Relaxed surfaces of Fe7CoRh6 (R-3)

Miller indices refer to the conventional cell with roughly a = 11.1 Å, c = 5.1 Å. A slab's termination, or an adsorbate's site, needn't be the most stable one. Unless it was free, the lattice is the bulk crystal's, which may come from another functional.

A (3-2-12) slab (5 Co, 35 Fe and 30 Rh atoms, net moment 153.4 μB), relaxed in r2SCAN:
70
Lattice="7.278 0 0 2.4327 12.0057 0 0 0 22.8039" pbc="T T F"
Fe 4.849 0.839 7.13
Fe 2.454 9.435 7.139
Fe 2.442 4.278 7.175
Fe 4.859 6.038 7.166
Fe 7.262 7.717 7.184
Fe 4.859 11.091 7.184
Rh 0.012 0.003 7.3
Rh 2.429 1.707 7.291
Co 7.329 2.59 7.272
Rh 4.881 3.432 7.298
Rh 7.298 5.137 7.308
Rh 2.451 6.875 7.292
Fe 4.877 8.586 7.343
Rh 7.288 10.283 7.297
Rh 3.647 0.001 9.292
Fe 1.202 0.9 9.278
Rh 6.053 1.699 9.311
Fe 3.614 2.576 9.282
Fe 1.244 3.441 9.313
Fe 6.119 4.26 9.286
Rh 3.662 5.124 9.287
Fe 1.241 5.959 9.302
Rh 6.061 6.847 9.299
Fe 3.654 7.722 9.271
Rh 8.499 8.578 9.3
Co 6.069 9.428 9.297
Rh 3.633 10.28 9.3
Fe 8.484 11.124 9.308
Rh 0.006 0 11.397
Fe 4.861 0.806 11.419
Rh 2.433 1.702 11.393
Fe 7.314 2.592 11.379
Rh 4.861 3.413 11.394
Co 2.423 4.284 11.402
Rh 7.262 5.154 11.41
Fe 4.809 5.975 11.425
Rh 2.413 6.865 11.41
Fe 7.262 7.761 11.385
Rh 4.839 8.567 11.406
Fe 2.387 9.441 11.423
Fe 7.278 10.287 11.402
Fe 4.891 11.132 11.381
Fe 1.191 0.845 13.533
Rh 6.062 1.721 13.505
Fe 3.605 2.608 13.502
Rh 1.183 3.444 13.517
Fe 6.004 4.307 13.518
Fe 3.601 5.126 13.49
Fe 1.231 5.991 13.522
Rh 6.071 6.868 13.493
Fe 3.643 7.667 13.525
Rh 8.476 8.566 13.512
Fe 6.072 9.449 13.496
Rh 3.645 10.293 13.504
Co 8.487 11.146 13.507
Rh 6.057 11.995 13.504
Rh 2.394 1.692 15.512
Rh 4.825 3.431 15.496
Rh 7.243 5.135 15.506
Co 4.794 5.977 15.532
Rh 2.416 6.861 15.513
Rh 4.834 8.564 15.504
Rh 7.268 10.29 15.507
Fe 9.679 11.987 15.461
Fe 4.862 0.85 15.62
Fe 7.265 2.529 15.638
Fe 2.403 4.289 15.629
Fe 2.419 9.482 15.619
Fe 7.275 7.729 15.674
Fe 4.824 11.138 15.665

A (14-50) slab (5 Co, 35 Fe and 30 Rh atoms, net moment 153.7 μB), relaxed in r2SCAN:
70
Lattice="5.1534 0 0 1.7178 16.9752 0 0 0 22.8262" pbc="T T F"
Fe 0.861 8.494 7.135
Fe 2.568 10.91 7.111
Fe 0.864 1.208 7.187
Fe 2.601 3.651 7.187
Fe 4.287 6.049 7.188
Fe 4.28 13.335 7.19
Rh 3.421 1.197 7.299
Rh 5.147 3.65 7.319
Rh 1.736 6.047 7.32
Rh 3.435 8.482 7.308
Rh 5.148 10.914 7.305
Rh 1.73 13.353 7.305
Fe 3.426 15.767 7.284
Co 6.001 15.761 7.272
Rh 0.014 0.013 9.325
Rh 1.721 2.42 9.31
Fe 4.286 2.463 9.3
Co 0.864 4.851 9.298
Fe 3.443 4.851 9.307
Fe 2.596 7.242 9.297
Rh 5.168 7.28 9.31
Rh 1.723 9.703 9.291
Fe 4.305 9.707 9.322
Rh 3.422 12.114 9.296
Fe 6 12.103 9.321
Rh 5.121 14.536 9.322
Fe 2.563 14.578 9.268
Fe 4.295 16.954 9.266
Rh 3.432 1.211 11.411
Rh 5.157 3.639 11.415
Fe 2.583 3.66 11.375
Rh 1.722 6.064 11.411
Fe 4.297 6.058 11.375
Fe 0.879 8.545 11.417
Rh 3.452 8.487 11.415
Co 2.577 10.913 11.413
Fe 5.153 10.913 11.413
Rh 1.701 13.338 11.411
Fe 4.275 13.281 11.409
Rh 3.431 15.761 11.415
Fe 0.853 1.19 11.451
Fe 6.01 15.767 11.451
Co 2.571 -0.001 13.529
Fe 5.146 -0.001 13.519
Rh 1.714 2.43 13.516
Fe 4.303 2.387 13.526
Rh 3.422 4.837 13.501
Rh 5.185 7.289 13.505
Rh 1.731 9.711 13.53
Fe 4.307 9.723 13.505
Rh 3.43 12.122 13.535
Fe 6.002 12.119 13.504
Rh 5.138 14.545 13.516
Fe 2.558 14.584 13.529
Fe 0.858 4.871 13.56
Fe 2.59 7.247 13.558
Rh 3.442 1.2 15.507
Rh 5.168 3.653 15.527
Fe 1.727 6.058 15.543
Rh 3.423 8.472 15.521
Rh 5.159 10.911 15.522
Rh 1.718 13.343 15.518
Rh 3.418 15.778 15.506
Fe 0.834 1.199 15.639
Fe 2.571 3.642 15.64
Co 4.306 6.064 15.554
Fe 0.873 8.49 15.637
Fe 6.02 15.776 15.638
Fe 2.585 10.915 15.716
Fe 4.293 13.331 15.691

A (11-20) slab (2 Co, 14 Fe and 12 Rh atoms, net moment 61.8 μB), relaxed in r2SCAN:
28
Lattice="5.1534 0 0 1.7178 6.416 0 0 0 24.6801" pbc="T T F"
Fe 4.202 3.636 7.274
Rh 1.702 3.602 7.378
Fe 2.553 1.355 7.949
Rh 5.081 1.408 8.077
Fe 2.614 5.511 8.639
Rh 5.128 5.488 8.76
Fe 3.41 3.212 9.566
Co 5.974 3.207 9.571
Fe 4.292 0.954 10.335
Rh 1.729 0.908 10.36
Rh 1.731 5.048 11.141
Fe 4.296 5.021 11.105
Fe 2.578 2.764 11.91
Rh 5.152 2.751 11.955
Rh 3.437 0.457 12.725
Fe 0.857 0.444 12.77
Rh 3.423 4.576 13.539
Fe 6.011 4.603 13.575
Rh 1.706 2.3 14.321
Fe 4.297 2.254 14.345
Co 2.615 0.001 15.109
Fe 1.743 6.412 15.114
Rh 5.179 4.136 15.921
Fe 2.539 4.113 16.041
Rh 3.508 1.8 16.603
Fe 0.883 1.853 16.731
Rh 3.451 6.022 17.302
Fe 6.104 5.988 17.407

A (10-10) slab (4 Co, 28 Fe and 24 Rh atoms, net moment 123.1 μB), relaxed in r2SCAN with the first 20 atoms held:
56
Lattice="5.1534 0 0 0 11.1129 0 0 0 26.7301" pbc="T T F"
Rh 0.002 10.316 11.284
Fe 2.578 10.326 11.34
Rh 1.716 1.595 11.745
Fe 4.293 1.552 11.781
Fe 0.86 4.004 12.183
Rh 3.437 3.961 12.219
Fe 2.576 6.343 12.625
Rh 5.151 6.353 12.68
Rh 1.716 8.721 13.125
Fe 4.293 8.774 13.144
Co 0.859 0 13.586
Fe 3.436 0 13.586
Fe 2.578 2.339 14.028
Rh 0.002 2.392 14.047
Rh 1.72 4.76 14.492
Fe 4.295 4.77 14.548
Fe 0.858 7.109 14.99
Rh 3.434 7.152 14.953
Rh 0.002 9.518 15.427
Fe 2.578 9.561 15.391
Fe 0.097 0.073 7.293
Co 2.719 0.068 7.363
Fe 4.334 2.412 7.607
Rh 1.728 2.38 7.725
Fe 0.883 4.782 8.058
Rh 3.431 4.769 8.197
Fe 2.545 7.133 8.494
Rh 0.008 7.103 8.632
Fe 4.226 9.486 8.872
Rh 1.671 9.501 8.988
Fe 0.911 0.781 9.424
Rh 3.521 0.812 9.514
Rh 0.024 3.187 9.925
Fe 2.59 3.218 9.919
Fe 1.717 5.564 10.376
Co 4.296 5.568 10.366
Fe 0.835 7.902 10.807
Rh 3.398 7.948 10.821
Rh 1.749 0.783 15.901
Fe 4.316 0.787 15.865
Rh 3.425 3.172 16.338
Fe 0.846 3.201 16.352
Co 2.554 5.545 16.797
Fe 5.14 5.547 16.786
Rh 1.695 7.945 17.23
Fe 4.28 7.895 17.237
Rh 3.43 10.314 17.717
Fe 0.899 10.381 17.872
Rh 0.001 1.621 18.078
Fe 2.598 1.568 18.259
Rh 1.697 3.98 18.517
Fe 4.295 3.972 18.66
Rh 3.393 6.337 18.961
Fe 0.801 6.287 19.082
Rh 5.143 8.627 19.384
Fe 2.513 8.693 19.498

A (02-21) slab (6 Co, 42 Fe and 36 Rh atoms, net moment 185.7 μB), relaxed in r2SCAN:
84
Lattice="7.278 0 0 2.4126 14.3546 0 0 0 24.8913" pbc="T T F"
Fe 0.126 0.112 7.458
Fe 8.55 12.251 7.512
Fe 7.324 4.975 7.554
Rh 6.072 2.651 7.816
Rh 7.223 9.908 7.825
Fe 4.873 0.439 7.893
Fe 6.105 7.629 7.94
Rh 4.923 5.342 8.281
Rh 6.089 12.565 8.263
Fe 3.641 3.082 8.393
Fe 4.816 10.299 8.431
Rh 2.462 0.831 8.744
Rh 3.704 7.979 8.753
Co 3.642 12.868 8.824
Co 2.467 5.701 8.878
Rh 1.258 3.528 9.191
Rh 2.425 10.69 9.166
Fe 8.522 8.366 9.277
Fe 7.309 1.262 9.467
Rh 7.305 6.181 9.689
Rh 8.495 13.363 9.714
Fe 7.229 11.083 9.94
Fe 6.034 3.885 9.957
Rh 4.839 1.632 10.196
Rh 6.085 8.804 10.193
Fe 4.825 6.519 10.431
Fe 6.009 13.706 10.421
Fe 3.645 4.285 10.678
Fe 4.844 11.455 10.675
Fe 2.439 2.068 10.937
Fe 3.652 9.233 10.89
Rh 2.399 6.953 11.176
Rh 3.61 14.13 11.21
Fe 1.257 4.702 11.425
Fe 2.452 11.877 11.4
Rh 7.282 2.47 11.736
Rh 8.495 9.615 11.669
Fe 6.056 0.243 11.997
Fe 7.269 7.404 11.991
Rh 6.083 5.126 12.21
Rh 7.286 12.308 12.196
Co 6.074 10.04 12.437
Co 4.843 2.865 12.455
Rh 3.63 0.597 12.696
Rh 4.834 7.779 12.681
Fe 3.648 5.501 12.901
Fe 4.861 12.662 12.894
Rh 2.422 3.29 13.223
Rh 3.635 10.435 13.155
Fe 1.187 1.028 13.491
Fe 2.382 8.203 13.467
Rh 1.24 5.952 13.715
Rh 2.442 13.129 13.681
Fe 7.265 3.672 14.002
Fe 8.478 10.836 13.954
Fe 6.073 1.449 14.217
Fe 7.272 8.62 14.213
Fe 6.092 6.386 14.46
Fe 7.321 13.554 14.471
Rh 4.832 4.101 14.699
Rh 6.078 11.272 14.695
Fe 4.883 9.02 14.934
Fe 3.688 1.822 14.951
Rh 3.612 6.724 15.202
Rh 4.834 13.897 15.177
Fe 3.608 11.643 15.424
Fe 2.395 4.539 15.615
Rh 1.214 2.215 15.725
Rh 2.381 9.377 15.7
Co 8.45 7.204 16.013
Co 7.275 0.036 16.067
Rh 7.213 4.926 16.139
Rh 8.455 12.074 16.147
Fe 6.101 2.606 16.46
Fe 7.276 9.822 16.498
Rh 4.828 0.34 16.628
Rh 5.994 7.563 16.611
Fe 4.812 5.276 16.951
Fe 6.044 12.466 16.999
Rh 3.694 2.997 17.066
Rh 4.845 10.253 17.076
Fe 3.593 7.93 17.337
Fe 2.367 0.654 17.379
Fe 3.513 12.793 17.433
